Relaxed structures from a DFT study of Si substituting for Al at the Σ5 (210)[001] symmetric tilt grain boundary in CsCl-type NiAl

They can include metastable forms and reference structures, such as a clean host or a free molecule. Learned potentials proposed many of the starting structures, and made any amorphous part.

A periodic cell (Al87Ni88Si), relaxed in r2SCAN with the first 24 atoms held:
176
Lattice="5.7275 6.4036 0 -5.7275 6.4036 0 0 0 28.8485" pbc="T T T"
Al -2.148 4.396 0.746
Al 0.716 4.396 0.746
Al 3.58 4.396 0.746
Al 0.716 10.8 0.746
Ni -3.58 6.177 1.605
Ni -0.716 6.177 1.605
Ni 2.148 6.177 1.605
Ni 5.012 6.177 1.605
Al 0.716 1.721 1.888
Al -2.148 8.125 1.888
Al 0.716 8.125 1.888
Al 3.58 8.125 1.888
Ni -2.148 4.043 27.233
Ni 0.716 4.044 27.233
Ni 3.58 4.043 27.233
Ni 0.716 10.447 27.233
Al -0.716 2.226 28.099
Al -3.58 8.63 28.099
Al -0.716 8.63 28.099
Al 2.148 8.63 28.099
Ni -5.012 6.721 28.502
Ni -2.148 6.721 28.502
Ni 0.716 6.721 28.502
Ni 3.58 6.721 28.502
Ni -0.716 3.613 2.639
Ni 2.148 3.613 2.639
Ni -0.716 10.016 2.639
Ni 2.148 10.017 2.639
Al -2.148 5.537 3.389
Al 0.716 5.537 3.389
Al 3.58 5.536 3.389
Al 0.716 11.94 3.389
Ni -0.716 1.112 3.924
Ni -3.581 7.515 3.924
Ni -0.716 7.515 3.924
Ni 2.148 7.515 3.924
Al -2.149 2.988 4.579
Al 0.716 2.988 4.58
Al -2.148 9.39 4.58
Al 0.715 9.39 4.58
Ni -3.581 4.884 5.266
Ni -0.717 4.884 5.264
Ni 2.148 4.884 5.266
Ni -0.717 11.286 5.265
Al -5.014 6.825 5.873
Al -2.15 6.824 5.873
Al 0.716 6.824 5.873
Al 3.58 6.825 5.873
Ni -0.717 2.327 6.487
Ni -3.582 8.729 6.489
Ni -0.717 8.727 6.488
Ni 2.147 8.729 6.489
Al -2.15 4.259 7.172
Al 0.714 4.259 7.172
Al 3.579 4.257 7.174
Al 0.713 10.661 7.174
Ni -3.585 6.195 7.811
Ni -0.718 6.196 7.809
Ni 2.148 6.195 7.811
Ni 5.009 6.194 7.813
Al 0.712 1.711 8.435
Al -2.152 8.113 8.436
Al 0.715 8.113 8.436
Al 3.579 8.114 8.435
Ni -0.719 3.65 9.089
Ni 2.144 3.647 9.088
Ni -0.719 10.046 9.094
Ni 2.145 10.05 9.089
Al 3.579 5.547 9.743
Al -2.151 5.552 9.737
Al 0.714 5.552 9.737
Al 0.71 11.951 9.743
Ni -0.719 1.058 10.378
Ni -3.59 7.459 10.375
Ni -0.719 7.467 10.377
Ni 2.151 7.459 10.375
Al -2.15 2.989 10.968
Al 0.711 2.989 10.967
Al -2.158 9.39 10.969
Al 0.72 9.39 10.969
Ni -3.58 4.875 11.684
Ni -0.719 4.88 11.679
Ni 2.141 4.875 11.684
Ni -0.72 11.271 11.695
Al -5.025 6.81 12.319
Al -2.153 6.819 12.306
Al 0.714 6.819 12.306
Al 3.586 6.811 12.318
Ni -0.72 2.343 12.806
Ni -3.596 8.732 12.807
Ni -0.72 8.749 12.8
Ni 2.156 8.732 12.808
Al 3.562 4.139 13.676
Al -2.15 4.154 13.674
Al 0.712 4.154 13.674
Al 0.727 10.543 13.675
Ni 5.009 6.014 14.105
Ni -3.583 6.065 14.088
Ni -0.719 6.061 14.075
Ni 2.146 6.065 14.088
Al -0.72 8.396 15.141
Al -0.72 1.989 15.166
Al -3.596 8.382 15.173
Al 2.158 8.382 15.173
Ni -2.141 6.629 16.029
Ni 0.703 6.629 16.029
Ni -5.06 6.577 16.05
Ni 3.621 6.576 16.05
Al -3.567 4.679 16.297
Al -0.719 4.673 16.312
Al 2.129 4.678 16.296
Si -0.719 11.119 16.405
Ni -2.104 9.248 17.014
Ni 0.663 9.25 17.013
Ni -2.157 2.781 17.057
Ni 0.717 2.782 17.057
Al -0.719 0.886 17.836
Al -3.579 7.273 17.799
Al -0.719 7.277 17.811
Al 2.14 7.273 17.799
Ni -2.153 5.294 18.343
Ni 0.716 5.294 18.343
Ni 3.598 5.274 18.323
Ni 0.692 11.678 18.323
Al -0.719 3.42 18.999
Al 2.153 3.413 18.989
Al -0.719 9.804 19.021
Al 2.137 9.817 18.989
Ni 0.725 1.526 19.686
Ni -2.152 7.913 19.69
Ni 0.715 7.912 19.691
Ni 3.566 7.93 19.686
Al -3.587 5.975 20.287
Al -0.718 5.973 20.293
Al 2.151 5.975 20.287
Al 5.009 5.98 20.292
Ni -2.155 4.071 20.905
Ni 0.719 4.071 20.904
Ni 3.578 4.071 20.907
Ni 0.714 10.474 20.907
Al -0.718 2.137 21.59
Al -3.579 8.539 21.596
Al -0.718 8.536 21.599
Al 2.144 8.54 21.597
Ni -5.013 6.6 22.228
Ni -2.15 6.594 22.233
Ni 0.715 6.595 22.233
Ni 3.578 6.6 22.227
Al -3.583 4.678 22.855
Al -0.717 4.676 22.853
Al 2.149 4.678 22.855
Al -0.717 11.082 22.854
Ni -2.148 2.741 23.513
Ni 0.715 2.741 23.513
Ni -2.148 9.143 23.517
Ni 0.715 9.143 23.517
Al -0.717 0.837 24.158
Al -3.581 7.24 24.16
Al -0.717 7.239 24.161
Al 2.148 7.24 24.16
Ni -2.149 5.326 24.792
Ni 0.716 5.326 24.792
Ni 3.579 5.326 24.794
Ni 0.715 11.73 24.794
Al -0.716 3.396 25.393
Al 2.147 3.396 25.394
Al -0.716 9.8 25.395
Al 2.148 9.8 25.394
Ni 0.715 1.507 26.105
Ni -2.149 7.911 26.104
Ni 0.716 7.911 26.104
Ni 3.58 7.91 26.105
Al -3.58 5.968 26.727
Al -0.716 5.968 26.726
Al 2.148 5.968 26.727
Al 5.011 5.968 26.727

A slab (Al87Ni88Si), relaxed in r2SCAN with the first 24 atoms held:
176
Lattice="5.7275 6.4036 0 -5.7275 6.4036 0 0 0 40.62" pbc="T T F"
Ni -2.148 4.039 18.481
Ni 0.717 4.04 18.481
Ni 3.581 4.039 18.481
Ni 0.717 10.443 18.481
Al -0.716 2.218 19.343
Al -3.579 8.622 19.343
Al -0.715 8.622 19.343
Al 2.149 8.622 19.343
Ni -5.011 6.712 19.749
Ni -2.147 6.712 19.749
Ni 0.717 6.712 19.749
Ni 3.58 6.712 19.749
Al -2.148 4.391 20.841
Al 0.717 4.391 20.841
Al 3.581 4.391 20.841
Al 0.717 10.795 20.841
Ni -3.579 6.17 21.699
Ni -0.716 6.17 21.699
Ni 2.149 6.17 21.699
Ni 5.013 6.17 21.699
Al 0.717 1.718 21.979
Al -2.147 8.121 21.979
Al 0.717 8.121 21.979
Al 3.58 8.121 21.979
Al -0.721 1.965 6.5
Al -3.585 8.369 6.499
Al -0.722 8.369 6.499
Al 2.143 8.369 6.5
Ni -5.017 6.617 7.21
Ni -2.153 6.617 7.21
Ni 0.711 6.617 7.21
Ni 3.575 6.617 7.21
Al -3.585 4.708 7.62
Al -0.721 4.708 7.62
Al 2.142 4.708 7.62
Al -0.721 11.112 7.62
Ni -2.153 2.815 8.291
Ni 0.711 2.815 8.291
Ni -2.154 9.219 8.291
Ni 0.71 9.219 8.291
Al -0.72 0.848 9.043
Al -3.584 7.251 9.043
Al -0.721 7.252 9.043
Al 2.143 7.252 9.043
Ni -2.152 5.291 9.627
Ni 0.712 5.291 9.627
Ni 3.576 5.291 9.627
Ni 0.712 11.694 9.627
Al -0.719 3.385 10.253
Al 2.144 3.385 10.253
Al -0.719 9.789 10.253
Al 2.144 9.789 10.253
Ni 0.713 1.475 10.948
Ni -2.151 7.878 10.948
Ni 0.712 7.878 10.948
Ni 3.576 7.878 10.948
Al -3.582 5.947 11.554
Al -0.719 5.947 11.554
Al 2.145 5.947 11.554
Al 5.009 5.947 11.554
Ni -2.15 4.029 12.176
Ni 0.714 4.029 12.176
Ni 3.578 4.029 12.176
Ni 0.714 10.432 12.176
Al -0.718 2.105 12.848
Al -3.582 8.508 12.848
Al -0.718 8.508 12.848
Al 2.146 8.508 12.848
Ni -5.013 6.574 13.493
Ni -2.149 6.574 13.493
Ni 0.715 6.574 13.493
Ni 3.579 6.574 13.493
Al -3.581 4.658 14.11
Al -0.717 4.658 14.11
Al 2.147 4.658 14.11
Al -0.717 11.061 14.11
Ni -2.148 2.729 14.76
Ni 0.715 2.729 14.76
Ni -2.148 9.133 14.76
Ni 0.715 9.133 14.76
Al -0.716 0.828 15.415
Al -3.58 7.231 15.415
Al -0.716 7.231 15.415
Al 2.148 7.231 15.415
Ni -2.148 5.318 16.038
Ni 0.716 5.318 16.038
Ni 3.58 5.318 16.038
Ni 0.716 11.722 16.038
Al -0.716 3.388 16.643
Al 2.148 3.388 16.643
Al -0.715 9.791 16.643
Al 2.148 9.791 16.643
Ni 0.716 1.501 17.354
Ni -2.147 7.905 17.354
Ni 0.716 7.905 17.354
Ni 3.58 7.905 17.354
Al -3.579 5.962 17.973
Al -0.715 5.962 17.974
Al 2.148 5.962 17.973
Al 5.012 5.962 17.974
Ni -0.714 3.609 22.732
Ni 2.15 3.609 22.73
Ni -0.715 10.012 22.73
Ni 2.149 10.013 22.732
Al -2.147 5.534 23.483
Al 0.717 5.535 23.483
Al 3.581 5.535 23.484
Al 0.717 11.938 23.483
Ni -0.715 1.114 24.012
Ni -3.579 7.519 24.011
Ni -0.716 7.519 24.012
Ni 2.148 7.517 24.012
Al -2.147 2.987 24.673
Al 0.718 2.989 24.674
Al -2.147 9.394 24.675
Al 0.715 9.392 24.674
Ni -3.579 4.884 25.361
Ni -0.716 4.885 25.361
Ni 2.148 4.889 25.365
Ni -0.716 11.292 25.365
Al -5.01 6.831 25.957
Al -2.148 6.831 25.956
Al 0.714 6.831 25.957
Al 3.579 6.831 25.959
Ni -0.714 2.331 26.587
Ni -3.58 8.737 26.591
Ni -0.717 8.737 26.591
Ni 2.145 8.734 26.587
Al -2.149 4.253 27.264
Al 0.714 4.258 27.268
Al 3.579 4.26 27.271
Al 0.716 10.661 27.268
Ni -3.58 6.196 27.885
Ni -0.718 6.195 27.885
Ni 2.142 6.201 27.889
Ni 5.016 6.2 27.89
Al 0.724 1.709 28.532
Al -2.149 8.115 28.526
Al 0.706 8.112 28.532
Al 3.578 8.116 28.522
Ni -0.715 3.62 29.192
Ni 2.141 3.626 29.189
Ni -0.713 10.029 29.19
Ni 2.143 10.024 29.192
Al -2.15 5.538 29.779
Al 0.71 5.551 29.808
Al 3.578 5.554 29.801
Al 0.718 11.954 29.808
Ni -0.715 1.067 30.433
Ni 2.143 7.47 30.433
Ni -3.546 7.449 30.481
Ni -0.754 7.449 30.482
Al -2.15 2.989 31.119
Al 0.707 2.994 31.122
Al -2.15 9.41 31.097
Al 0.72 9.397 31.122
Ni 2.143 4.907 31.699
Ni -3.541 4.954 31.706
Ni -0.76 4.954 31.705
Ni -0.716 11.31 31.699
Si -2.151 6.905 32.341
Al -5.039 6.869 32.377
Al 0.738 6.869 32.378
Al 3.577 6.87 32.367
Ni -0.715 2.38 32.987
Ni -3.546 8.745 32.961
Ni -0.755 8.745 32.961
Ni 2.142 8.783 32.988
Al -2.151 4.213 33.74
Al 0.706 4.275 33.696
Al 3.577 4.252 33.709
Al 0.721 10.678 33.696
Ni -3.487 6.204 34.024
Ni -0.816 6.205 34.024
Ni 2.164 6.164 34.117
Ni 4.991 6.163 34.117

A slab (Al87Ni88Si), relaxed in r2SCAN with the first 24 atoms held:
176
Lattice="5.7275 6.4036 0 -5.7275 6.4036 0 0 0 40.62" pbc="T T F"
Ni -2.148 4.039 18.481
Ni 0.717 4.04 18.481
Ni 3.581 4.039 18.481
Ni 0.717 10.443 18.481
Al -0.716 2.218 19.343
Al -3.579 8.622 19.343
Al -0.715 8.622 19.343
Al 2.149 8.622 19.343
Ni -5.011 6.712 19.749
Ni -2.147 6.712 19.749
Ni 0.717 6.712 19.749
Ni 3.58 6.712 19.749
Al -2.148 4.391 20.841
Al 0.717 4.391 20.841
Al 3.581 4.391 20.841
Al 0.717 10.795 20.841
Ni -3.579 6.17 21.699
Ni -0.716 6.17 21.699
Ni 2.149 6.17 21.699
Ni 5.013 6.17 21.699
Al 0.717 1.718 21.979
Al -2.147 8.121 21.979
Al 0.717 8.121 21.979
Al 3.58 8.121 21.979
Al -0.721 1.965 6.5
Al -3.585 8.368 6.5
Al -0.722 8.368 6.499
Al 2.143 8.368 6.5
Ni -5.017 6.616 7.209
Ni -2.153 6.615 7.209
Ni 0.71 6.616 7.209
Ni 3.575 6.616 7.209
Al -3.585 4.707 7.62
Al -0.721 4.707 7.62
Al 2.142 4.707 7.62
Al -0.721 11.11 7.62
Ni -2.153 2.813 8.291
Ni 0.711 2.814 8.292
Ni -2.154 9.217 8.292
Ni 0.71 9.217 8.291
Al -0.72 0.847 9.042
Al -3.584 7.251 9.042
Al -0.721 7.25 9.042
Al 2.143 7.25 9.042
Ni -2.152 5.289 9.627
Ni 0.712 5.29 9.627
Ni 3.576 5.29 9.627
Ni 0.712 11.693 9.627
Al -0.719 3.385 10.253
Al 2.144 3.385 10.253
Al -0.72 9.788 10.253
Al 2.144 9.788 10.252
Ni 0.712 1.474 10.948
Ni -2.151 7.878 10.948
Ni 0.712 7.878 10.948
Ni 3.576 7.878 10.948
Al -3.582 5.946 11.554
Al -0.719 5.946 11.554
Al 2.145 5.946 11.554
Al 5.009 5.946 11.554
Ni -2.15 4.028 12.176
Ni 0.714 4.029 12.176
Ni 3.578 4.028 12.176
Ni 0.714 10.432 12.176
Al -0.718 2.104 12.848
Al -3.582 8.508 12.848
Al -0.718 8.508 12.848
Al 2.146 8.508 12.847
Ni -5.013 6.574 13.492
Ni -2.149 6.574 13.492
Ni 0.715 6.574 13.492
Ni 3.579 6.574 13.492
Al -3.581 4.658 14.109
Al -0.717 4.658 14.109
Al 2.147 4.658 14.11
Al -0.717 11.061 14.11
Ni -2.148 2.729 14.76
Ni 0.715 2.729 14.76
Ni -2.148 9.132 14.76
Ni 0.715 9.132 14.76
Al -0.716 0.828 15.415
Al -3.58 7.231 15.414
Al -0.716 7.231 15.414
Al 2.148 7.231 15.414
Ni -2.148 5.318 16.038
Ni 0.716 5.318 16.038
Ni 3.58 5.318 16.038
Ni 0.716 11.722 16.038
Al -0.716 3.388 16.643
Al 2.148 3.388 16.643
Al -0.715 9.791 16.643
Al 2.148 9.791 16.643
Ni 0.716 1.501 17.354
Ni -2.147 7.905 17.354
Ni 0.716 7.905 17.354
Ni 3.58 7.905 17.354
Al -3.579 5.962 17.974
Al -0.715 5.962 17.974
Al 2.148 5.962 17.973
Al 5.012 5.962 17.974
Ni -0.715 3.609 22.732
Ni 2.149 3.61 22.731
Ni -0.715 10.013 22.731
Ni 2.149 10.013 22.732
Al -2.147 5.535 23.485
Al 0.716 5.535 23.484
Al 3.581 5.535 23.484
Al 0.717 11.939 23.484
Ni -0.716 1.114 24.012
Ni -3.579 7.519 24.012
Ni -0.716 7.519 24.012
Ni 2.148 7.518 24.013
Al -2.147 2.989 24.675
Al 0.717 2.989 24.675
Al -2.147 9.394 24.675
Al 0.715 9.393 24.675
Ni -3.58 4.886 25.366
Ni -0.716 4.887 25.366
Ni 2.148 4.89 25.364
Ni -0.716 11.293 25.364
Al -5.01 6.832 25.958
Al -2.149 6.831 25.959
Al 0.713 6.832 25.958
Al 3.579 6.832 25.959
Ni -0.716 2.333 26.589
Ni -3.579 8.737 26.592
Ni -0.718 8.737 26.592
Ni 2.147 8.736 26.589
Al -2.149 4.255 27.27
Al 0.716 4.257 27.27
Al 3.579 4.259 27.271
Al 0.714 10.66 27.27
Ni -3.581 6.191 27.889
Ni -0.718 6.191 27.889
Ni 2.143 6.198 27.888
Ni 5.013 6.198 27.888
Al 0.718 1.709 28.526
Al -2.149 8.109 28.528
Al 0.711 8.113 28.525
Al 3.578 8.113 28.529
Ni -0.716 3.621 29.191
Ni 2.142 3.623 29.192
Ni -0.714 10.026 29.193
Ni 2.145 10.024 29.192
Al -2.15 5.548 29.806
Al 0.716 5.548 29.812
Al 3.578 5.556 29.8
Al 0.711 11.952 29.812
Ni -0.704 1.066 30.442
Ni 2.131 7.469 30.442
Ni -3.586 7.457 30.452
Ni -0.714 7.457 30.452
Al -2.151 2.994 31.116
Al 0.719 2.985 31.128
Al -2.15 9.384 31.089
Al 0.707 9.389 31.128
Ni -3.585 4.921 31.702
Ni -0.717 4.921 31.702
Ni 2.165 4.902 31.709
Ni -0.74 11.306 31.709
Al -5.023 6.88 32.429
Al -2.151 6.871 32.386
Al 0.721 6.881 32.429
Al 3.577 6.897 32.354
Ni -0.72 2.393 32.984
Ni -3.527 8.837 33.013
Ni -0.775 8.837 33.014
Ni 2.147 8.796 32.985
Si 3.576 4.258 33.601
Al -2.151 4.259 33.719
Al 0.691 4.265 33.703
Al 0.735 10.669 33.703
Ni 2.242 6.053 34.104
Ni 4.91 6.054 34.105
Ni -3.564 6.167 34.138
Ni -0.738 6.166 34.138

A slab (Al87Ni88Si), relaxed in r2SCAN with the first 24 atoms held:
176
Lattice="5.7275 6.4036 0 -5.7275 6.4036 0 0 0 40.62" pbc="T T F"
Ni -2.148 4.039 18.481
Ni 0.717 4.04 18.481
Ni 3.581 4.039 18.481
Ni 0.717 10.443 18.481
Al -0.716 2.218 19.343
Al -3.579 8.622 19.343
Al -0.715 8.622 19.343
Al 2.149 8.622 19.343
Ni -5.011 6.712 19.749
Ni -2.147 6.712 19.749
Ni 0.717 6.712 19.749
Ni 3.58 6.712 19.749
Al -2.148 4.391 20.841
Al 0.717 4.391 20.841
Al 3.581 4.391 20.841
Al 0.717 10.795 20.841
Ni -3.579 6.17 21.699
Ni -0.716 6.17 21.699
Ni 2.149 6.17 21.699
Ni 5.013 6.17 21.699
Al 0.717 1.718 21.979
Al -2.147 8.121 21.979
Al 0.717 8.121 21.979
Al 3.58 8.121 21.979
Al -0.721 1.962 6.494
Al -3.575 8.383 6.515
Al 2.133 8.383 6.516
Si -0.723 8.37 6.596
Ni -5.007 6.618 7.197
Ni 3.565 6.619 7.196
Ni -2.112 6.654 7.205
Ni 0.669 6.655 7.204
Al -3.572 4.72 7.621
Al -0.721 4.707 7.641
Al 2.129 4.721 7.622
Al -0.722 11.103 7.574
Ni -2.153 2.811 8.285
Ni 0.71 2.811 8.286
Ni -2.141 9.216 8.29
Ni 0.696 9.216 8.289
Al -0.721 0.843 9.031
Al -3.581 7.244 9.042
Al 2.139 7.244 9.041
Al -0.721 7.253 9.065
Ni -2.152 5.285 9.636
Ni 0.712 5.286 9.637
Ni 3.582 5.284 9.61
Ni 0.705 11.687 9.609
Al -0.72 3.382 10.253
Al 2.146 3.383 10.251
Al -0.72 9.787 10.263
Al 2.142 9.787 10.25
Ni 0.707 1.473 10.944
Ni 3.581 7.877 10.944
Ni -2.159 7.876 10.955
Ni 0.72 7.876 10.955
Al 5.009 5.943 11.548
Al -3.59 5.943 11.551
Al -0.719 5.945 11.558
Al 2.152 5.943 11.552
Ni -2.152 4.028 12.175
Ni 0.716 4.028 12.176
Ni 3.577 4.027 12.181
Ni 0.714 10.43 12.181
Al -0.718 2.104 12.847
Al -3.585 8.507 12.848
Al 2.149 8.507 12.847
Al -0.718 8.508 12.851
Ni -5.016 6.571 13.492
Ni -2.151 6.576 13.486
Ni 0.717 6.576 13.486
Ni 3.582 6.571 13.492
Al -3.58 4.658 14.11
Al -0.717 4.659 14.109
Al 2.146 4.658 14.111
Al -0.717 11.059 14.111
Ni -2.148 2.729 14.757
Ni 0.715 2.729 14.757
Ni -2.149 9.131 14.763
Ni 0.716 9.131 14.763
Al -0.716 0.828 15.415
Al -3.581 7.23 15.413
Al -0.716 7.23 15.413
Al 2.148 7.23 15.413
Ni -2.148 5.319 16.037
Ni 0.716 5.319 16.037
Ni 3.58 5.317 16.038
Ni 0.715 11.721 16.038
Al -0.716 3.388 16.642
Al 2.147 3.387 16.643
Al -0.716 9.79 16.644
Al 2.15 9.791 16.643
Ni 0.716 1.501 17.355
Ni -2.148 7.905 17.353
Ni 0.717 7.905 17.353
Ni 3.58 7.904 17.355
Al -3.579 5.962 17.973
Al -0.715 5.962 17.973
Al 2.148 5.962 17.973
Al 5.012 5.962 17.974
Ni -0.715 3.609 22.73
Ni 2.149 3.61 22.731
Ni -0.714 10.013 22.73
Ni 2.149 10.013 22.731
Al -2.147 5.535 23.484
Al 0.717 5.535 23.484
Al 3.581 5.535 23.484
Al 0.717 11.939 23.484
Ni -0.715 1.115 24.012
Ni -3.579 7.519 24.012
Ni -0.716 7.519 24.012
Ni 2.148 7.519 24.012
Al -2.147 2.99 24.673
Al 0.716 2.99 24.673
Al -2.147 9.394 24.673
Al 0.717 9.394 24.673
Ni -3.58 4.888 25.365
Ni -0.716 4.889 25.365
Ni 2.148 4.889 25.365
Ni -0.716 11.292 25.365
Al -5.012 6.832 25.957
Al -2.148 6.832 25.957
Al 0.716 6.832 25.957
Al 3.58 6.832 25.957
Ni -0.716 2.334 26.587
Ni -3.58 8.737 26.586
Ni -0.716 8.738 26.586
Ni 2.148 8.737 26.586
Al -2.148 4.257 27.269
Al 0.715 4.257 27.269
Al 3.579 4.257 27.269
Al 0.715 10.66 27.269
Ni -3.581 6.194 27.888
Ni -0.717 6.195 27.888
Ni 2.147 6.194 27.888
Ni 5.011 6.194 27.888
Al 0.715 1.709 28.522
Al -2.149 8.113 28.521
Al 0.715 8.113 28.521
Al 3.579 8.113 28.521
Ni -0.717 3.619 29.192
Ni 2.146 3.619 29.192
Ni -0.717 10.023 29.191
Ni 2.147 10.023 29.192
Al -2.149 5.547 29.806
Al 0.714 5.547 29.805
Al 3.578 5.547 29.805
Al 0.714 11.951 29.806
Ni -0.718 1.061 30.435
Ni -3.581 7.465 30.435
Ni -0.717 7.465 30.434
Ni 2.146 7.465 30.434
Al -2.15 2.988 31.121
Al 0.714 2.988 31.121
Al -2.15 9.391 31.121
Al 0.714 9.391 31.121
Ni -3.582 4.914 31.704
Ni -0.718 4.914 31.704
Ni 2.145 4.914 31.704
Ni -0.719 11.318 31.704
Al -5.014 6.876 32.377
Al -2.15 6.876 32.377
Al 0.714 6.876 32.377
Al 3.577 6.876 32.377
Ni -0.718 2.388 32.995
Ni -3.582 8.791 32.994
Ni -0.718 8.791 32.994
Ni 2.146 8.792 32.994
Al -2.15 4.274 33.716
Al 0.714 4.274 33.716
Al 3.578 4.274 33.716
Al 0.714 10.678 33.716
Ni -3.581 6.187 34.118
Ni -0.718 6.187 34.119
Ni 2.146 6.186 34.119
Ni 5.009 6.187 34.119

A slab (Al87Ni88Si), relaxed in r2SCAN with the first 24 atoms held:
176
Lattice="5.7275 6.4036 0 -5.7275 6.4036 0 0 0 40.62" pbc="T T F"
Ni -2.148 4.039 18.481
Ni 0.717 4.04 18.481
Ni 3.581 4.039 18.481
Ni 0.717 10.443 18.481
Al -0.716 2.218 19.343
Al -3.579 8.622 19.343
Al -0.715 8.622 19.343
Al 2.149 8.622 19.343
Ni -5.011 6.712 19.749
Ni -2.147 6.712 19.749
Ni 0.717 6.712 19.749
Ni 3.58 6.712 19.749
Al -2.148 4.391 20.841
Al 0.717 4.391 20.841
Al 3.581 4.391 20.841
Al 0.717 10.795 20.841
Ni -3.579 6.17 21.699
Ni -0.716 6.17 21.699
Ni 2.149 6.17 21.699
Ni 5.013 6.17 21.699
Al 0.717 1.718 21.979
Al -2.147 8.121 21.979
Al 0.717 8.121 21.979
Al 3.58 8.121 21.979
Al -0.72 1.959 6.5
Al -3.617 8.334 6.507
Al -0.722 8.34 6.465
Al 2.174 8.334 6.508
Ni -5.082 6.54 7.221
Ni 3.64 6.541 7.223
Ni -2.162 6.608 7.203
Ni 0.718 6.61 7.204
Al -3.567 4.691 7.619
Al -0.721 4.704 7.63
Al 2.124 4.693 7.618
Si -0.722 11.131 7.759
Ni -2.112 9.256 8.241
Ni 0.666 9.256 8.24
Ni -2.146 2.802 8.296
Ni 0.705 2.803 8.296
Al -3.589 7.247 9.033
Al 2.148 7.247 9.033
Al -0.721 7.251 9.034
Al -0.72 0.859 9.072
Ni -2.156 5.298 9.632
Ni 0.716 5.299 9.632
Ni 3.593 5.27 9.615
Ni 0.694 11.674 9.614
Al 2.149 3.379 10.244
Al 2.139 9.783 10.243
Al -0.719 3.392 10.257
Al -0.72 9.77 10.265
Ni -2.152 7.869 10.948
Ni 0.713 7.868 10.948
Ni 0.721 1.482 10.953
Ni 3.568 7.886 10.953
Al -3.588 5.943 11.552
Al -0.719 5.942 11.555
Al 2.15 5.943 11.553
Al 5.009 5.949 11.558
Ni -2.156 4.026 12.177
Ni 0.718 4.026 12.177
Ni 3.58 4.024 12.173
Ni 0.712 10.428 12.173
Al -0.718 2.105 12.848
Al -3.579 8.506 12.85
Al -0.718 8.502 12.85
Al 2.142 8.506 12.849
Ni -5.012 6.575 13.492
Ni -2.149 6.567 13.493
Ni 0.714 6.567 13.493
Ni 3.578 6.575 13.492
Al -3.584 4.655 14.109
Al -0.717 4.653 14.109
Al 2.15 4.655 14.109
Al -0.717 11.061 14.109
Ni -2.15 2.727 14.761
Ni 0.717 2.727 14.761
Ni -2.146 9.13 14.76
Ni 0.713 9.13 14.76
Al -0.716 0.826 15.414
Al -3.58 7.23 15.415
Al -0.716 7.228 15.415
Al 2.147 7.229 15.415
Ni -2.149 5.316 16.036
Ni 0.716 5.316 16.036
Ni 3.58 5.318 16.038
Ni 0.715 11.721 16.037
Al -0.716 3.387 16.643
Al 2.149 3.387 16.643
Al -0.716 9.791 16.643
Al 2.147 9.79 16.643
Ni 0.716 1.501 17.354
Ni -2.148 7.905 17.354
Ni 0.716 7.904 17.354
Ni 3.58 7.904 17.354
Al -3.579 5.962 17.973
Al -0.715 5.961 17.973
Al 2.148 5.962 17.973
Al 5.012 5.961 17.973
Ni -0.715 3.609 22.73
Ni 2.15 3.609 22.731
Ni -0.714 10.013 22.73
Ni 2.149 10.013 22.731
Al -2.147 5.535 23.485
Al 0.717 5.535 23.484
Al 3.581 5.535 23.484
Al 0.717 11.939 23.484
Ni -0.715 1.115 24.012
Ni -3.579 7.519 24.012
Ni -0.715 7.519 24.012
Ni 2.148 7.518 24.012
Al -2.147 2.99 24.674
Al 0.717 2.99 24.674
Al -2.147 9.394 24.674
Al 0.717 9.394 24.674
Ni -3.579 4.889 25.366
Ni -0.715 4.888 25.366
Ni 2.148 4.889 25.365
Ni -0.716 11.292 25.365
Al -5.012 6.832 25.958
Al -2.148 6.832 25.959
Al 0.716 6.832 25.959
Al 3.58 6.832 25.958
Ni -0.716 2.334 26.588
Ni -3.58 8.738 26.587
Ni -0.716 8.738 26.588
Ni 2.148 8.738 26.588
Al -2.148 4.257 27.271
Al 0.716 4.257 27.271
Al 3.579 4.257 27.271
Al 0.716 10.661 27.271
Ni -3.581 6.195 27.89
Ni -0.717 6.195 27.89
Ni 2.147 6.195 27.89
Ni 5.011 6.195 27.89
Al 0.716 1.71 28.524
Al -2.148 8.114 28.524
Al 0.715 8.114 28.524
Al 3.579 8.114 28.524
Ni -0.717 3.62 29.194
Ni 2.147 3.62 29.194
Ni -0.717 10.024 29.193
Ni 2.147 10.024 29.194
Al -2.149 5.548 29.808
Al 0.715 5.548 29.808
Al 3.578 5.548 29.808
Al 0.714 11.952 29.808
Ni -0.717 1.062 30.437
Ni -3.581 7.466 30.438
Ni -0.717 7.466 30.437
Ni 2.147 7.466 30.437
Al -2.149 2.989 31.124
Al 0.714 2.988 31.125
Al -2.15 9.392 31.124
Al 0.714 9.392 31.124
Ni -3.582 4.915 31.707
Ni -0.718 4.915 31.707
Ni 2.146 4.915 31.707
Ni -0.718 11.319 31.707
Al -5.014 6.876 32.381
Al -2.149 6.877 32.38
Al 0.715 6.877 32.381
Al 3.578 6.877 32.38
Ni -0.718 2.389 32.999
Ni -3.581 8.792 32.999
Ni -0.717 8.792 32.999
Ni 2.146 8.793 32.998
Al -2.149 4.276 33.72
Al 0.715 4.276 33.72
Al 3.578 4.276 33.72
Al 0.714 10.681 33.72
Ni -3.58 6.19 34.124
Ni -0.718 6.189 34.123
Ni 2.147 6.188 34.124
Ni 5.009 6.19 34.125
